Relaxed surfaces of Ga3Mo2Li (P4132)

Miller indices refer to the conventional cell with roughly a = 7.0 Å. A slab's termination, or an adsorbate's site, needn't be the most stable one. Unless it was free, the lattice is the bulk crystal's, which may come from another functional.

A (110) slab (24 Ga, 8 Li and 16 Mo atoms), relaxed in r2SCAN with the first 20 atoms held:
48
Lattice="6.9084 0 0 0 9.77 0 0 0 24.35" pbc="T T F"
Mo 3.52 2.443 10.861
Mo 5.116 4.885 10.861
Mo 5.247 0.093 10.954
Li 0.864 3.664 10.954
Mo 3.389 7.235 10.954
Ga 1.002 1.319 11.052
Ga 0.725 6.008 11.052
Ga 0.864 8.549 11.15
Li 2.591 0 12.175
Ga 6.045 2.638 12.175
Ga 2.591 4.689 12.175
Li 6.045 7.328 12.175
Ga 4.318 8.549 13.2
Ga 4.179 1.319 13.298
Ga 4.456 6.008 13.298
Mo 6.843 0.093 13.396
Li 4.318 3.664 13.396
Mo 1.793 7.235 13.396
Mo 1.661 2.443 13.489
Mo 0.066 4.885 13.489
Li 6.647 2.526 6.959
Li 6.099 7.759 6.988
Ga 2.065 9.61 7.322
Ga 1.803 4.781 8.033
Ga 4.521 0.92 8.117
Ga 4.154 3.646 8.315
Ga 3.905 6.254 8.41
Mo 2.007 2.225 8.758
Mo 6.309 5.127 8.762
Mo 1.511 7.354 8.844
Mo 0.058 0.025 8.896
Ga 6.146 2.512 9.52
Ga 5.757 7.555 9.637
Ga 2.872 9.562 9.756
Ga 6.326 7.536 14.594
Ga 2.302 9.542 14.713
Ga 2.692 4.816 14.83
Mo 3.512 7.302 15.454
Mo 4.965 9.744 15.506
Mo 2.854 2.201 15.588
Mo 5.461 5.103 15.592
Ga 0.451 1.074 15.94
Ga 0.7 3.681 16.035
Ga 1.067 6.408 16.233
Ga 5.257 2.546 16.317
Ga 5.519 7.488 17.028
Li 3.192 4.801 17.391
Li 2.645 9.339 17.362

A (110) slab with C added as an adsorbate (1 C, 24 Ga, 8 Li and 16 Mo atoms), relaxed in r2SCAN with the first 26 atoms held:
49
Lattice="6.9084 0 0 0 9.77 0 0 0 24.35" pbc="T T F"
Li 6.647 2.526 5.709
Li 6.099 7.759 5.738
Ga 2.065 9.61 6.072
Ga 1.803 4.781 6.783
Ga 4.521 0.92 6.867
Ga 4.154 3.646 7.065
Ga 3.905 6.254 7.16
Mo 2.007 2.225 7.508
Mo 6.309 5.127 7.512
Mo 0.058 0.025 7.646
Mo 1.511 7.354 7.594
Ga 6.146 2.512 8.27
Ga 5.757 7.555 8.387
Ga 2.872 9.562 8.506
Mo 3.52 2.443 9.611
Mo 5.116 4.885 9.611
Mo 5.247 0.093 9.704
Li 0.864 3.664 9.704
Mo 3.389 7.235 9.704
Ga 1.002 1.319 9.802
Ga 0.725 6.008 9.802
Ga 0.864 8.549 9.9
Li 2.591 0 10.925
Ga 6.045 2.638 10.925
Ga 2.591 4.689 10.925
Li 6.045 7.328 10.925
Ga 4.302 8.545 11.92
Mo 6.782 0.121 12.077
Ga 4.208 1.325 12.104
Ga 4.46 5.986 12.059
Mo 1.816 7.228 12.135
Mo 1.626 2.479 12.219
Mo 0.063 4.96 12.221
Li 4.491 3.594 12.602
Ga 6.338 7.58 13.334
Ga 2.276 9.525 13.4
Ga 2.526 4.889 13.521
Mo 3.544 7.328 14.247
Mo 4.878 9.718 14.308
Mo 2.817 2.212 14.387
Mo 5.32 5.248 14.523
Ga 0.423 1.014 14.647
Ga 0.574 3.695 14.711
C 4 3.806 14.766
Ga 1.072 6.496 15.023
Ga 5.302 2.358 15.254
Ga 5.579 7.63 15.832
Li 2.536 9.341 16.098
Li 2.915 4.899 16.193

A (110) slab with C added as an adsorbate (1 C, 24 Ga, 8 Li and 16 Mo atoms), relaxed in r2SCAN with the first 26 atoms held:
49
Lattice="6.9084 0 0 0 9.77 0 0 0 24.35" pbc="T T F"
Li 6.647 2.526 5.709
Li 6.099 7.759 5.738
Ga 2.065 9.61 6.072
Ga 1.803 4.781 6.783
Ga 4.521 0.92 6.867
Ga 4.154 3.646 7.065
Ga 3.905 6.254 7.16
Mo 2.007 2.225 7.508
Mo 6.309 5.127 7.512
Mo 0.058 0.025 7.646
Mo 1.511 7.354 7.594
Ga 6.146 2.512 8.27
Ga 5.757 7.555 8.387
Ga 2.872 9.562 8.506
Mo 3.52 2.443 9.611
Mo 5.116 4.885 9.611
Mo 5.247 0.093 9.704
Li 0.864 3.664 9.704
Mo 3.389 7.235 9.704
Ga 1.002 1.319 9.802
Ga 0.725 6.008 9.802
Ga 0.864 8.549 9.9
Li 2.591 0 10.925
Ga 6.045 2.638 10.925
Ga 2.591 4.689 10.925
Li 6.045 7.328 10.925
Ga 4.31 8.54 11.924
Mo 6.75 0.185 12.081
Ga 4.137 1.413 12.1
Ga 4.574 5.834 12.094
Mo 1.886 7.157 12.116
Mo 1.593 2.469 12.196
Mo 0.217 4.974 12.264
Ga 6.387 7.609 13.307
Li 5.683 2.751 13.439
Ga 2.279 9.504 13.414
Ga 2.872 4.647 13.644
Mo 3.62 7.27 14.219
Mo 4.949 9.76 14.355
Mo 2.883 2.096 14.468
Mo 5.463 5.35 14.6
Ga 0.472 1.041 14.689
Ga 0.704 3.728 14.761
Ga 1.169 6.383 14.86
C 4.38 1.41 15.605
Ga 5.629 7.659 15.823
Ga 5.052 3.247 15.921
Li 2.89 9.528 16.172
Li 3.157 5.23 16.314

A (110) slab with C added as an adsorbate (1 C, 24 Ga, 8 Li and 16 Mo atoms), relaxed in r2SCAN with the first 26 atoms held:
49
Lattice="6.9084 0 0 0 9.77 0 0 0 24.35" pbc="T T F"
Li 6.647 2.526 5.709
Li 6.099 7.759 5.738
Ga 2.065 9.61 6.072
Ga 1.803 4.781 6.783
Ga 4.521 0.92 6.867
Ga 4.154 3.646 7.065
Ga 3.905 6.254 7.16
Mo 2.007 2.225 7.508
Mo 6.309 5.127 7.512
Mo 0.058 0.025 7.646
Mo 1.511 7.354 7.594
Ga 6.146 2.512 8.27
Ga 5.757 7.555 8.387
Ga 2.872 9.562 8.506
Mo 3.52 2.443 9.611
Mo 5.116 4.885 9.611
Mo 5.247 0.093 9.704
Li 0.864 3.664 9.704
Mo 3.389 7.235 9.704
Ga 1.002 1.319 9.802
Ga 0.725 6.008 9.802
Ga 0.864 8.549 9.9
Li 2.591 0 10.925
Ga 6.045 2.638 10.925
Ga 2.591 4.689 10.925
Li 6.045 7.328 10.925
Ga 4.311 8.546 11.924
Mo 6.767 0.144 12.107
Ga 4.163 1.412 12.079
Ga 4.528 5.882 12.063
Mo 1.843 7.186 12.141
Mo 1.621 2.481 12.257
Mo 0.14 4.96 12.264
Ga 6.362 7.584 13.333
Li 5.696 2.762 13.401
Ga 2.279 9.514 13.425
Ga 2.737 4.754 13.524
Mo 3.577 7.287 14.211
Mo 4.913 9.729 14.311
Mo 2.957 2.183 14.413
Mo 5.431 5.217 14.526
Ga 0.458 1.1 14.637
C 4.238 3.685 14.79
Ga 0.737 3.705 14.854
Ga 1.154 6.408 14.96
Ga 5.248 2.133 15.807
Ga 5.575 7.593 15.825
Li 2.616 9.315 16.109
Li 3.082 4.845 16.175

A (110) slab with O added as an adsorbate (24 Ga, 8 Li, 16 Mo and 1 O atoms), relaxed in r2SCAN with the first 26 atoms held:
49
Lattice="6.9084 0 0 0 9.77 0 0 0 24.35" pbc="T T F"
Li 6.647 2.526 5.709
Li 6.099 7.759 5.738
Ga 2.065 9.61 6.072
Ga 1.803 4.781 6.783
Ga 4.521 0.92 6.867
Ga 4.154 3.646 7.065
Ga 3.905 6.254 7.16
Mo 2.007 2.225 7.508
Mo 6.309 5.127 7.512
Mo 0.058 0.025 7.646
Mo 1.511 7.354 7.594
Ga 6.146 2.512 8.27
Ga 5.757 7.555 8.387
Ga 2.872 9.562 8.506
Mo 3.52 2.443 9.611
Mo 5.116 4.885 9.611
Mo 5.247 0.093 9.704
Li 0.864 3.664 9.704
Mo 3.389 7.235 9.704
Ga 1.002 1.319 9.802
Ga 0.725 6.008 9.802
Ga 0.864 8.549 9.9
Li 2.591 0 10.925
Ga 6.045 2.638 10.925
Ga 2.591 4.689 10.925
Li 6.045 7.328 10.925
Ga 4.292 8.553 11.93
Mo 6.789 0.105 12.069
Ga 4.211 1.341 12.082
Ga 4.424 6.019 12.07
Mo 1.656 2.473 12.197
Mo 1.774 7.222 12.179
Mo 0.069 4.985 12.272
Li 4.451 3.615 12.46
Ga 6.29 7.572 13.368
Ga 2.252 9.541 13.449
Ga 2.608 4.858 13.562
Mo 4.87 0.017 14.273
Mo 2.782 2.232 14.322
Mo 3.58 7.371 14.306
Mo 5.41 5.172 14.408
Ga 0.375 1.149 14.569
Ga 0.638 3.751 14.825
Ga 1.021 6.449 15.002
Ga 5.19 2.601 15.084
O 4.497 6.361 15.913
Ga 5.719 7.92 15.98
Li 2.56 9.519 16.12
Li 3.197 5.116 16.246

A (110) slab with O added as an adsorbate (24 Ga, 8 Li, 16 Mo and 1 O atoms), relaxed in r2SCAN with the first 26 atoms held:
49
Lattice="6.9084 0 0 0 9.77 0 0 0 24.35" pbc="T T F"
Li 6.647 2.526 5.709
Li 6.099 7.759 5.738
Ga 2.065 9.61 6.072
Ga 1.803 4.781 6.783
Ga 4.521 0.92 6.867
Ga 4.154 3.646 7.065
Ga 3.905 6.254 7.16
Mo 2.007 2.225 7.508
Mo 6.309 5.127 7.512
Mo 0.058 0.025 7.646
Mo 1.511 7.354 7.594
Ga 6.146 2.512 8.27
Ga 5.757 7.555 8.387
Ga 2.872 9.562 8.506
Mo 3.52 2.443 9.611
Mo 5.116 4.885 9.611
Mo 5.247 0.093 9.704
Li 0.864 3.664 9.704
Mo 3.389 7.235 9.704
Ga 1.002 1.319 9.802
Ga 0.725 6.008 9.802
Ga 0.864 8.549 9.9
Li 2.591 0 10.925
Ga 6.045 2.638 10.925
Ga 2.591 4.689 10.925
Li 6.045 7.328 10.925
Ga 4.326 8.562 11.936
Ga 4.445 6.023 12.034
Mo 6.802 0.137 12.119
Ga 4.185 1.303 12.09
Li 4.321 3.65 12.209
Mo 1.833 7.223 12.168
Mo 1.665 2.437 12.297
Mo 0.062 4.91 12.313
Ga 6.345 7.568 13.341
Ga 2.25 9.586 13.444
Ga 5.936 2.51 13.628
Ga 2.744 4.792 13.62
Mo 3.523 7.335 14.19
Mo 5.514 5.061 14.319
Mo 3.173 2.22 14.418
Mo 4.942 9.706 14.402
Ga 0.584 0.969 14.892
Ga 1.094 6.401 14.936
Ga 0.887 3.643 15
O 4.082 1.039 15.763
Ga 5.554 7.386 15.78
Li 3.238 5.117 16.192
Li 2.793 9.561 16.172

A (110) slab with O added as an adsorbate (24 Ga, 8 Li, 16 Mo and 1 O atoms), relaxed in r2SCAN with the first 26 atoms held:
49
Lattice="6.9084 0 0 0 9.77 0 0 0 24.35" pbc="T T F"
Li 6.647 2.526 5.709
Li 6.099 7.759 5.738
Ga 2.065 9.61 6.072
Ga 1.803 4.781 6.783
Ga 4.521 0.92 6.867
Ga 4.154 3.646 7.065
Ga 3.905 6.254 7.16
Mo 2.007 2.225 7.508
Mo 6.309 5.127 7.512
Mo 0.058 0.025 7.646
Mo 1.511 7.354 7.594
Ga 6.146 2.512 8.27
Ga 5.757 7.555 8.387
Ga 2.872 9.562 8.506
Mo 3.52 2.443 9.611
Mo 5.116 4.885 9.611
Mo 5.247 0.093 9.704
Li 0.864 3.664 9.704
Mo 3.389 7.235 9.704
Ga 1.002 1.319 9.802
Ga 0.725 6.008 9.802
Ga 0.864 8.549 9.9
Li 2.591 0 10.925
Ga 6.045 2.638 10.925
Ga 2.591 4.689 10.925
Li 6.045 7.328 10.925
Ga 4.28 8.558 11.914
Mo 6.767 0.153 12.038
Ga 4.207 1.331 12.109
Ga 4.429 6.013 12.05
Mo 1.645 2.46 12.2
Mo 1.791 7.214 12.194
Mo 0.06 4.958 12.252
Li 4.471 3.603 12.47
Ga 6.291 7.654 13.325
Ga 2.228 9.572 13.409
Ga 2.682 4.792 13.622
Mo 3.513 7.364 14.302
Mo 4.843 9.732 14.303
Mo 2.773 2.186 14.357
Mo 5.372 5.204 14.42
Ga 0.35 1.059 14.66
Ga 0.6 3.651 14.732
Ga 0.861 6.297 14.838
Ga 5.176 2.587 15.107
Ga 5.592 7.606 15.814
O 2.258 7.127 15.884
Li 2.261 8.997 16.164
Li 3.19 5.555 16.383

A (110) slab (24 Ga, 8 Li and 16 Mo atoms), relaxed in r2SCAN with the first 26 atoms held:
48
Lattice="6.9084 0 0 0 9.77 0 0 0 24.35" pbc="T T F"
Li 6.647 2.526 5.709
Li 6.099 7.759 5.738
Ga 2.065 9.61 6.072
Ga 1.803 4.781 6.783
Ga 4.521 0.92 6.867
Ga 4.154 3.646 7.065
Ga 3.905 6.254 7.16
Mo 2.007 2.225 7.508
Mo 6.309 5.127 7.512
Mo 0.058 0.025 7.646
Mo 1.511 7.354 7.594
Ga 6.146 2.512 8.27
Ga 5.757 7.555 8.387
Ga 2.872 9.562 8.506
Mo 3.52 2.443 9.611
Mo 5.116 4.885 9.611
Mo 5.247 0.093 9.704
Li 0.864 3.664 9.704
Mo 3.389 7.235 9.704
Ga 1.002 1.319 9.802
Ga 0.725 6.008 9.802
Ga 0.864 8.549 9.9
Li 2.591 0 10.925
Ga 6.045 2.638 10.925
Ga 2.591 4.689 10.925
Li 6.045 7.328 10.925
Ga 4.294 8.552 11.917
Ga 4.437 6.007 12.044
Mo 6.769 0.132 12.08
Ga 4.211 1.337 12.089
Mo 1.655 2.468 12.204
Mo 1.805 7.223 12.169
Mo 0.063 4.974 12.308
Li 4.478 3.605 12.478
Ga 6.314 7.599 13.343
Ga 2.249 9.559 13.436
Ga 2.663 4.838 13.587
Mo 3.507 7.341 14.22
Mo 2.802 2.202 14.336
Mo 4.898 9.768 14.272
Mo 5.458 5.191 14.411
Ga 0.383 1.11 14.639
Ga 0.668 3.706 14.811
Ga 1.061 6.443 15
Ga 5.2 2.598 15.12
Ga 5.513 7.571 15.795
Li 2.525 9.34 16.099
Li 3.155 4.778 16.158
